Crystal record: KTiF2BrCl (I4/mmm)

KTiF2BrCl was built from KTiF2Cl2 (P4/mmm; itself a constructed crystal) by replacing 50% of the Cl by Br in an ordered pattern.

Our DFT code relaxed the cell in r2SCAN, with our DFT code's soft PAW datasets, plane waves to 500 eV, Gaussian smearing of 0.1 eV. A copy was also relaxed with PBEsol (our DFT code).

Computing times, on virtual CPUs of a shared AMD EPYC server
Method | k-points | One run
r2SCAN (our DFT code) | 6×6×6 | 2 min on 1 CPU
PBEsol (our DFT code) | 6×6×6 | 57 s on 1 CPU
r2SCAN+SOC (VASP) | 6×6×6 | not given
MS-PBEl (VASP) | 6×6×6 | not given
r2SCAN (our DFT code, second run) | 6×6×6 | 1.7 min on 1 CPU
PBEsol+DMFT (w2dynamics) | 6×6×6 | not given
One run is the wall time to compute the 12-atom cell from scratch, at fixed geometry with those k-points, plus any analysis of its bands, orbitals and charges, which differs between methods. DMFT's k-points and times are for primitive cells, which can have fewer atoms, and one run covers its bands and all the iterations of its loop.

r2SCAN often misses the gap of magnetic compounds like this one. The formation energy's elemental references include the Br2 molecule. Bulk KTiF2BrCl was computed with parallel spins. At its relaxed geometry under PBEsol, one antiparallel start ends within 15 meV per magnetic atom, so the true order is left open. The k-mesh alone can make changes of about 3% in the density of states, so its trend here is hardly resolved. A review of the runs doubts the band gap and density of states from r2SCAN (our DFT code) and r2SCAN (our DFT code, second run), as the run may have ended in a false, metastable or unconverged electronic or spin state.

data_KTiF2BrCl
_symmetry_space_group_name_H-M 'I4/mmm'
_symmetry_Int_Tables_number 139
_cell_length_a 5.556
_cell_length_b 5.556
_cell_length_c 17.141
_cell_angle_alpha 90
_cell_angle_beta 90
_cell_angle_gamma 90
loop_
_atom_site_label
_atom_site_fract_x
_atom_site_fract_y
_atom_site_fract_z
F1 0.2495 0.2495 0
Br1 0 0 0.3492
Cl1 0 0 0.1425
K1 0 0.5 0.25
Ti1 0 0 0.5
Ti2 0 0 0

At 0 K, r2SCAN finds it unstable, with imaginary vibration at the zone centre (down to 2101i cm⁻¹), though PBEsol finds no imaginary vibration at the zone centre. Its r2SCAN energy of mixing from KTiF2Cl2 and KTiF2Br2 in the P4/mmm structure is +4 meV/atom.

Property | r2SCAN | PBEsol
Formation energy (eV/atom) | −2.730 | −2.468
Spin moment per atom (μB) | 0.17 | 0.17
Volume per atom (Å³) | 22.05 | 21.56
Bulk modulus (GPa) | n/a | 49

It has no band gap in r2SCAN, and the states at the Fermi level are mainly Ti d. The hybrid HSE06 in our DFT code has no result, as its electronic state failed the program's own checks. The hybrid N12-SX in the program VASP has no result, as it failed a test of convergence. Dynamical mean-field theory (PBEsol+DMFT in w2dynamics; U = 4.6 eV and J = 0.57 eV on Ti d; a static U of 3 eV on Br p and 4 eV on Cl p and 12 eV on F p) describes the paramagnet at 600 K. Such results depend on U and J, and a gap is typically 0.6 eV off. The paramagnet is an insulator, whose states are 89% Ti d just below the gap and 95% just above. It has a gap of about 1.2 eV and unscreened d moments of up to 1.0 μB.